Relaxed structures from a DFT study of the etch step *ReO + *O → ReO2(g) (the Re is an adatom, and takes O from the terrace) on Re(0001) with 3.8 O per nm² on its terrace

They can include metastable forms and reference structures, such as a clean host or a free molecule. Learned potentials proposed many of the starting structures, and made any amorphous part.

A slab (O5Re65), relaxed in r2SCAN+rVV10 with the first 32 atoms held:
70
Lattice="11.006 0 0 -5.503 9.5315 0 0 0 22.5" pbc="T T F"
Re 0 1.589 6
Re 2.752 1.589 6
Re 5.503 1.589 6
Re 8.255 1.589 6
Re -1.376 3.971 6
Re 1.376 3.971 6
Re 4.127 3.971 6
Re 6.879 3.971 6
Re -2.752 6.354 6
Re 0 6.354 6
Re 2.752 6.354 6
Re 5.503 6.354 6
Re -4.127 8.737 6
Re -1.376 8.737 6
Re 1.376 8.737 6
Re 4.127 8.737 6
Re 1.376 0.794 8.226
Re 4.127 0.794 8.226
Re 6.879 0.794 8.226
Re 9.63 0.794 8.226
Re 0 3.177 8.226
Re 2.752 3.177 8.226
Re 5.503 3.177 8.226
Re 8.255 3.177 8.226
Re -1.376 5.56 8.226
Re 1.376 5.56 8.226
Re 4.127 5.56 8.226
Re 6.879 5.56 8.226
Re -2.752 7.943 8.226
Re 0 7.943 8.226
Re 2.752 7.943 8.226
Re 5.503 7.943 8.226
Re 2.756 1.576 10.446
Re 5.505 6.352 10.43
Re -0.009 1.585 10.487
Re 5.501 1.591 10.497
Re 8.261 1.576 10.499
Re -1.391 3.973 10.528
Re 1.371 3.996 10.511
Re 4.122 3.986 10.546
Re 6.878 3.975 10.54
Re -2.76 6.347 10.493
Re 0.026 6.34 10.511
Re 2.725 6.351 10.53
Re -4.126 8.741 10.532
Re -1.376 8.747 10.48
Re 4.124 8.75 10.493
Re 1.367 8.751 10.534
Re 1.362 0.832 12.627
Re 4.128 0.827 12.556
Re 6.871 0.816 12.629
Re 9.624 0.798 12.563
Re 0.028 3.153 12.599
Re -1.361 5.612 12.61
Re 6.836 5.59 12.612
Re -2.707 7.916 12.621
Re -0.043 7.93 12.616
Re 2.805 7.943 12.625
Re 5.478 7.931 12.621
Re 2.764 3.111 12.664
Re 5.457 3.147 12.66
Re 8.25 3.112 12.67
Re 4.157 5.627 12.678
Re 1.339 5.564 12.819
O -1.338 3.988 13.813
O 6.862 3.988 13.832
O -4.123 8.735 13.813
O 1.385 8.736 13.812
Re 3.001 4.615 14.513
O 1.447 5.526 14.87

A slab (O5Re65), relaxed in r2SCAN+rVV10 with the first 32 atoms held:
70
Lattice="11.006 0 0 -5.503 9.5315 0 0 0 22.5" pbc="T T F"
Re 0 1.589 6
Re 2.752 1.589 6
Re 5.503 1.589 6
Re 8.255 1.589 6
Re -1.376 3.971 6
Re 1.376 3.971 6
Re 4.127 3.971 6
Re 6.879 3.971 6
Re -2.752 6.354 6
Re 0 6.354 6
Re 2.752 6.354 6
Re 5.503 6.354 6
Re -4.127 8.737 6
Re -1.376 8.737 6
Re 1.376 8.737 6
Re 4.127 8.737 6
Re 1.376 0.794 8.226
Re 4.127 0.794 8.226
Re 6.879 0.794 8.226
Re 9.63 0.794 8.226
Re 0 3.177 8.226
Re 2.752 3.177 8.226
Re 5.503 3.177 8.226
Re 8.255 3.177 8.226
Re -1.376 5.56 8.226
Re 1.376 5.56 8.226
Re 4.127 5.56 8.226
Re 6.879 5.56 8.226
Re -2.752 7.943 8.226
Re 0 7.943 8.226
Re 2.752 7.943 8.226
Re 5.503 7.943 8.226
Re -0.007 1.577 10.497
Re 2.758 1.585 10.475
Re 5.497 1.581 10.497
Re 8.257 1.579 10.503
Re -1.377 3.971 10.537
Re 1.376 3.98 10.531
Re 4.119 3.971 10.531
Re 6.883 3.977 10.498
Re -2.759 6.348 10.487
Re 2.751 6.345 10.516
Re 0.002 6.352 10.457
Re 5.506 6.351 10.46
Re -4.129 8.737 10.539
Re 1.38 8.74 10.546
Re -1.379 8.753 10.491
Re 4.125 8.746 10.557
Re 1.394 0.835 12.63
Re 4.136 0.816 12.579
Re 9.631 0.847 12.624
Re 6.859 0.866 12.633
Re 5.501 3.187 12.598
Re 8.219 3.152 12.634
Re 6.865 5.54 12.568
Re -1.376 5.597 12.631
Re 1.322 5.606 12.617
Re 4.203 5.576 12.632
Re -2.704 7.92 12.615
Re -0.038 7.944 12.618
Re 0.037 3.142 12.656
Re 2.741 3.115 12.658
Re 2.747 7.885 12.713
Re 5.51 7.888 12.682
O -1.392 3.953 13.82
O -4.069 8.758 13.83
O 1.322 8.802 13.834
O 4.136 8.822 13.85
Re 2.742 4.788 14.51
O 2.73 4.704 16.215

A slab (O5Re65), relaxed in r2SCAN+rVV10 with the first 32 atoms held:
70
Lattice="11.006 0 0 -5.503 9.5315 0 0 0 22.5" pbc="T T F"
Re 0 1.589 6
Re 2.752 1.589 6
Re 5.503 1.589 6
Re 8.255 1.589 6
Re -1.376 3.971 6
Re 1.376 3.971 6
Re 4.127 3.971 6
Re 6.879 3.971 6
Re -2.752 6.354 6
Re 0 6.354 6
Re 2.752 6.354 6
Re 5.503 6.354 6
Re -4.127 8.737 6
Re -1.376 8.737 6
Re 1.376 8.737 6
Re 4.127 8.737 6
Re 1.376 0.794 8.226
Re 4.127 0.794 8.226
Re 6.879 0.794 8.226
Re 9.63 0.794 8.226
Re 0 3.177 8.226
Re 2.752 3.177 8.226
Re 5.503 3.177 8.226
Re 8.255 3.177 8.226
Re -1.376 5.56 8.226
Re 1.376 5.56 8.226
Re 4.127 5.56 8.226
Re 6.879 5.56 8.226
Re -2.752 7.943 8.226
Re 0 7.943 8.226
Re 2.752 7.943 8.226
Re 5.503 7.943 8.226
Re -0.009 1.58 10.5
Re 2.755 1.583 10.479
Re 5.506 1.582 10.5
Re 8.26 1.574 10.491
Re -1.38 3.969 10.543
Re 1.377 3.981 10.529
Re 4.127 3.98 10.524
Re 6.882 3.973 10.545
Re -2.762 6.346 10.496
Re 0.004 6.349 10.455
Re 5.503 6.35 10.458
Re 2.741 6.351 10.544
Re -4.124 8.74 10.529
Re -1.376 8.747 10.485
Re 1.374 8.739 10.546
Re 4.126 8.751 10.5
Re 1.375 0.825 12.636
Re 4.14 0.809 12.563
Re 6.887 0.812 12.631
Re 9.628 0.793 12.56
Re 0.038 3.148 12.65
Re 2.76 3.113 12.633
Re 5.448 3.147 12.65
Re -1.364 5.604 12.624
Re 1.309 5.586 12.633
Re 4.175 5.624 12.632
Re 6.854 5.583 12.624
Re -2.704 7.912 12.618
Re -0.04 7.928 12.633
Re 5.488 7.928 12.627
Re 8.252 3.098 12.68
Re 2.811 7.931 12.676
O -1.356 3.992 13.829
O 6.852 3.977 13.825
O -4.108 8.723 13.816
O 1.366 8.746 13.827
Re 2.736 4.811 14.507
O 2.665 4.967 16.206

A slab (O3Re64), relaxed in r2SCAN+rVV10 with the first 32 atoms held:
67
Lattice="11.006 0 0 -5.503 9.5315 0 0 0 22.5" pbc="T T F"
Re 0 1.589 6
Re 2.752 1.589 6
Re 5.503 1.589 6
Re 8.255 1.589 6
Re -1.376 3.971 6
Re 1.376 3.971 6
Re 4.127 3.971 6
Re 6.879 3.971 6
Re -2.752 6.354 6
Re 0 6.354 6
Re 2.752 6.354 6
Re 5.503 6.354 6
Re -4.127 8.737 6
Re -1.376 8.737 6
Re 1.376 8.737 6
Re 4.127 8.737 6
Re 1.376 0.794 8.226
Re 4.127 0.794 8.226
Re 6.879 0.794 8.226
Re 9.63 0.794 8.226
Re 0 3.177 8.226
Re 2.752 3.177 8.226
Re 5.503 3.177 8.226
Re 8.255 3.177 8.226
Re -1.376 5.56 8.226
Re 1.376 5.56 8.226
Re 4.127 5.56 8.226
Re 6.879 5.56 8.226
Re -2.752 7.943 8.226
Re 0 7.943 8.226
Re 2.752 7.943 8.226
Re 5.503 7.943 8.226
Re -0.009 1.583 10.508
Re 2.758 1.583 10.506
Re 5.496 1.583 10.506
Re 8.263 1.584 10.508
Re -1.376 3.971 10.549
Re 1.375 3.98 10.506
Re 4.127 3.972 10.502
Re 6.88 3.98 10.505
Re -2.76 6.35 10.501
Re 0.009 6.349 10.501
Re 2.744 6.351 10.506
Re 5.51 6.351 10.506
Re -4.128 8.737 10.549
Re -1.376 8.747 10.501
Re 1.377 8.738 10.55
Re 4.128 8.747 10.508
Re 1.378 0.84 12.647
Re 4.127 0.841 12.584
Re 6.877 0.841 12.647
Re 9.63 0.794 12.575
Re 0.04 3.156 12.647
Re 2.762 3.183 12.588
Re 5.492 3.183 12.588
Re 8.214 3.156 12.647
Re 1.416 5.537 12.584
Re 4.127 5.549 12.589
Re 6.839 5.537 12.584
Re -1.375 5.61 12.63
Re -2.708 7.918 12.63
Re -0.044 7.918 12.63
Re 2.79 7.918 12.647
Re 5.465 7.919 12.648
O -1.376 3.976 13.824
O -4.123 8.735 13.824
O 1.372 8.735 13.824

A slab (O3Re64), relaxed in r2SCAN+rVV10 with the first 32 atoms held:
67
Lattice="11.006 0 0 -5.503 9.5315 0 0 0 22.5" pbc="T T F"
Re 0 1.589 6
Re 2.752 1.589 6
Re 5.503 1.589 6
Re 8.255 1.589 6
Re -1.376 3.971 6
Re 1.376 3.971 6
Re 4.127 3.971 6
Re 6.879 3.971 6
Re -2.752 6.354 6
Re 0 6.354 6
Re 2.752 6.354 6
Re 5.503 6.354 6
Re -4.127 8.737 6
Re -1.376 8.737 6
Re 1.376 8.737 6
Re 4.127 8.737 6
Re 1.376 0.794 8.226
Re 4.127 0.794 8.226
Re 6.879 0.794 8.226
Re 9.63 0.794 8.226
Re 0 3.177 8.226
Re 2.752 3.177 8.226
Re 5.503 3.177 8.226
Re 8.255 3.177 8.226
Re -1.376 5.56 8.226
Re 1.376 5.56 8.226
Re 4.127 5.56 8.226
Re 6.879 5.56 8.226
Re -2.752 7.943 8.226
Re 0 7.943 8.226
Re 2.752 7.943 8.226
Re 5.503 7.943 8.226
Re 0 1.599 10.501
Re 2.752 1.589 10.549
Re 5.503 1.599 10.508
Re 8.254 1.589 10.549
Re -1.369 3.966 10.506
Re 1.369 3.966 10.506
Re 4.136 3.966 10.508
Re 6.87 3.966 10.508
Re -2.753 6.363 10.506
Re 0 6.354 10.502
Re 2.753 6.363 10.506
Re 5.503 6.354 10.549
Re -4.119 8.732 10.501
Re -1.384 8.734 10.506
Re 1.384 8.734 10.506
Re 4.118 8.732 10.501
Re 1.332 0.769 12.63
Re 4.166 0.77 12.647
Re 6.84 0.77 12.647
Re 9.674 0.769 12.63
Re 0 3.223 12.584
Re 2.75 3.223 12.647
Re 5.503 3.177 12.576
Re 8.256 3.223 12.647
Re 4.087 5.539 12.647
Re 6.919 5.539 12.647
Re -1.365 5.566 12.588
Re 1.365 5.566 12.588
Re -2.712 7.92 12.584
Re 0 7.931 12.588
Re 2.712 7.92 12.584
Re 5.503 7.993 12.63
O 2.748 1.587 13.824
O 8.258 1.586 13.823
O 5.503 6.359 13.824

A slab (O3Re64), relaxed in r2SCAN+rVV10 with the first 32 atoms held:
67
Lattice="11.006 0 0 -5.503 9.5315 0 0 0 22.5" pbc="T T F"
Re 0 1.589 6
Re 2.752 1.589 6
Re 5.503 1.589 6
Re 8.255 1.589 6
Re -1.376 3.971 6
Re 1.376 3.971 6
Re 4.127 3.971 6
Re 6.879 3.971 6
Re -2.752 6.354 6
Re 0 6.354 6
Re 2.752 6.354 6
Re 5.503 6.354 6
Re -4.127 8.737 6
Re -1.376 8.737 6
Re 1.376 8.737 6
Re 4.127 8.737 6
Re 1.376 0.794 8.226
Re 4.127 0.794 8.226
Re 6.879 0.794 8.226
Re 9.63 0.794 8.226
Re 0 3.177 8.226
Re 2.752 3.177 8.226
Re 5.503 3.177 8.226
Re 8.255 3.177 8.226
Re -1.376 5.56 8.226
Re 1.376 5.56 8.226
Re 4.127 5.56 8.226
Re 6.879 5.56 8.226
Re -2.752 7.943 8.226
Re 0 7.943 8.226
Re 2.752 7.943 8.226
Re 5.503 7.943 8.226
Re 2.751 1.593 10.5
Re 5.503 1.592 10.545
Re 8.255 1.593 10.5
Re -1.379 3.965 10.508
Re 1.379 3.965 10.508
Re 4.126 3.968 10.507
Re 6.88 3.968 10.507
Re -2.749 6.357 10.501
Re 2.749 6.357 10.501
Re 5.503 6.361 10.509
Re -4.134 8.736 10.511
Re -1.371 8.732 10.495
Re 1.371 8.732 10.496
Re 4.133 8.736 10.511
Re 0 1.591 10.555
Re 0 6.354 10.551
Re 1.431 0.774 12.648
Re 4.09 0.763 12.633
Re 6.916 0.763 12.633
Re 9.575 0.774 12.647
Re 0 3.194 12.643
Re 2.75 3.217 12.575
Re 8.256 3.218 12.575
Re 4.113 5.564 12.593
Re 6.893 5.564 12.593
Re 5.503 7.883 12.607
Re -2.781 7.962 12.57
Re 0 7.964 12.631
Re 2.781 7.962 12.57
Re 5.503 3.234 12.658
Re -1.426 5.537 12.652
Re 1.426 5.538 12.652
O 0 1.573 13.826
O 5.503 1.59 13.817
O 0 6.344 13.822

A slab (O5Re65), relaxed in r2SCAN+rVV10 with the first 32 atoms held:
70
Lattice="11.006 0 0 -5.503 9.5315 0 0 0 22.5" pbc="T T F"
Re 0 1.589 6
Re 2.752 1.589 6
Re 5.503 1.589 6
Re 8.255 1.589 6
Re -1.376 3.971 6
Re 1.376 3.971 6
Re 4.127 3.971 6
Re 6.879 3.971 6
Re -2.752 6.354 6
Re 0 6.354 6
Re 2.752 6.354 6
Re 5.503 6.354 6
Re -4.127 8.737 6
Re -1.376 8.737 6
Re 1.376 8.737 6
Re 4.127 8.737 6
Re 1.376 0.794 8.226
Re 4.127 0.794 8.226
Re 6.879 0.794 8.226
Re 9.63 0.794 8.226
Re 0 3.177 8.226
Re 2.752 3.177 8.226
Re 5.503 3.177 8.226
Re 8.255 3.177 8.226
Re -1.376 5.56 8.226
Re 1.376 5.56 8.226
Re 4.127 5.56 8.226
Re 6.879 5.56 8.226
Re -2.752 7.943 8.226
Re 0 7.943 8.226
Re 2.752 7.943 8.226
Re 5.503 7.943 8.226
Re -0.011 6.37 10.423
Re 5.514 6.37 10.424
Re 0 1.578 10.531
Re 2.752 1.599 10.528
Re 5.503 1.578 10.531
Re 8.255 1.591 10.516
Re 1.405 3.947 10.52
Re 4.098 3.947 10.52
Re -1.389 3.957 10.494
Re 6.892 3.957 10.494
Re -2.752 6.35 10.539
Re -4.135 8.732 10.491
Re -1.368 8.732 10.491
Re 1.38 8.724 10.519
Re 4.123 8.724 10.519
Re 2.752 6.395 10.555
Re 0.027 7.925 12.55
Re 5.476 7.925 12.55
Re 6.927 0.744 12.645
Re 9.582 0.744 12.645
Re 1.409 0.778 12.628
Re 4.094 0.778 12.628
Re -0.018 3.203 12.618
Re 5.522 3.203 12.618
Re 8.255 3.172 12.575
Re -1.359 5.542 12.621
Re 1.261 5.533 12.56
Re 4.242 5.533 12.56
Re 6.862 5.542 12.621
Re -2.752 8.009 12.629
Re 2.751 3.201 12.821
Re 2.751 7.928 12.899
O -0.025 1.582 13.81
O 5.528 1.582 13.81
O -2.752 6.359 13.821
Re 2.751 5.502 14.487
O 2.751 7.318 14.847
O 2.752 3.711 14.874

A slab (O5Re65), relaxed in r2SCAN+rVV10 with the first 32 atoms held:
70
Lattice="11.006 0 0 -5.503 9.5315 0 0 0 22.5" pbc="T T F"
Re 0 1.589 6
Re 2.752 1.589 6
Re 5.503 1.589 6
Re 8.255 1.589 6
Re -1.376 3.971 6
Re 1.376 3.971 6
Re 4.127 3.971 6
Re 6.879 3.971 6
Re -2.752 6.354 6
Re 0 6.354 6
Re 2.752 6.354 6
Re 5.503 6.354 6
Re -4.127 8.737 6
Re -1.376 8.737 6
Re 1.376 8.737 6
Re 4.127 8.737 6
Re 1.376 0.794 8.226
Re 4.127 0.794 8.226
Re 6.879 0.794 8.226
Re 9.63 0.794 8.226
Re 0 3.177 8.226
Re 2.752 3.177 8.226
Re 5.503 3.177 8.226
Re 8.255 3.177 8.226
Re -1.376 5.56 8.226
Re 1.376 5.56 8.226
Re 4.127 5.56 8.226
Re 6.879 5.56 8.226
Re -2.752 7.943 8.226
Re 0 7.943 8.226
Re 2.752 7.943 8.226
Re 5.503 7.943 8.226
Re 0 6.365 10.433
Re 5.508 6.366 10.431
Re -0.003 1.587 10.478
Re 2.759 1.591 10.511
Re 5.517 1.58 10.524
Re 4.087 3.939 10.523
Re -1.376 3.964 10.48
Re 1.408 3.953 10.526
Re 6.889 3.96 10.493
Re -2.748 6.359 10.538
Re 2.752 6.387 10.549
Re -4.129 8.731 10.485
Re -1.372 8.739 10.485
Re 1.384 8.723 10.506
Re 4.114 8.733 10.532
Re 8.257 1.589 10.561
Re 0.017 7.935 12.539
Re 1.377 0.82 12.574
Re 4.087 0.801 12.624
Re 9.702 0.785 12.649
Re 0.032 3.175 12.556
Re 5.495 3.239 12.603
Re 8.285 3.205 12.623
Re -1.365 5.528 12.633
Re 4.241 5.536 12.565
Re 6.86 5.547 12.614
Re 1.247 5.556 12.588
Re -2.748 8.027 12.644
Re 5.475 7.969 12.556
Re 6.886 0.71 12.69
Re 2.742 7.898 12.794
Re 2.674 3.16 13.013
O 5.489 1.64 13.815
O 8.3 1.614 13.832
O -2.754 6.371 13.815
Re 2.756 5.613 14.501
O 2.748 3.768 14.892
O 2.777 7.396 14.852

A slab (O5Re65), relaxed in r2SCAN+rVV10 with the first 32 atoms held:
70
Lattice="11.006 0 0 -5.503 9.5315 0 0 0 22.5" pbc="T T F"
Re 0 1.589 6
Re 2.752 1.589 6
Re 5.503 1.589 6
Re 8.255 1.589 6
Re -1.376 3.971 6
Re 1.376 3.971 6
Re 4.127 3.971 6
Re 6.879 3.971 6
Re -2.752 6.354 6
Re 0 6.354 6
Re 2.752 6.354 6
Re 5.503 6.354 6
Re -4.127 8.737 6
Re -1.376 8.737 6
Re 1.376 8.737 6
Re 4.127 8.737 6
Re 1.376 0.794 8.226
Re 4.127 0.794 8.226
Re 6.879 0.794 8.226
Re 9.63 0.794 8.226
Re 0 3.177 8.226
Re 2.752 3.177 8.226
Re 5.503 3.177 8.226
Re 8.255 3.177 8.226
Re -1.376 5.56 8.226
Re 1.376 5.56 8.226
Re 4.127 5.56 8.226
Re 6.879 5.56 8.226
Re -2.752 7.943 8.226
Re 0 7.943 8.226
Re 2.752 7.943 8.226
Re 5.503 7.943 8.226
Re 1.373 3.98 10.421
Re 6.881 3.98 10.421
Re 0 1.579 10.499
Re 2.786 1.566 10.531
Re 5.469 1.566 10.531
Re 8.254 1.579 10.499
Re -1.376 3.975 10.481
Re -2.75 6.356 10.525
Re -0.002 6.356 10.525
Re 2.767 6.354 10.518
Re 5.487 6.354 10.518
Re -4.141 8.731 10.476
Re -1.376 8.729 10.516
Re 1.389 8.731 10.476
Re 4.127 3.992 10.55
Re 4.127 8.738 10.561
Re 1.412 0.793 12.561
Re 6.843 0.793 12.561
Re -0.033 3.137 12.559
Re 8.287 3.137 12.559
Re 2.6 3.175 12.588
Re 5.655 3.175 12.588
Re 1.401 5.556 12.596
Re 6.854 5.556 12.596
Re 2.734 7.922 12.635
Re 5.521 7.922 12.635
Re -2.769 8.056 12.636
Re 0.018 8.056 12.636
Re 9.63 0.844 12.662
Re -1.376 5.502 12.671
Re 4.127 5.512 12.746
Re 4.127 0.783 13.049
O -2.801 6.422 13.796
O 0.049 6.422 13.796
O 4.127 8.727 13.829
Re 4.127 3.272 14.484
O 4.125 5.045 14.847
O 4.129 1.424 14.904
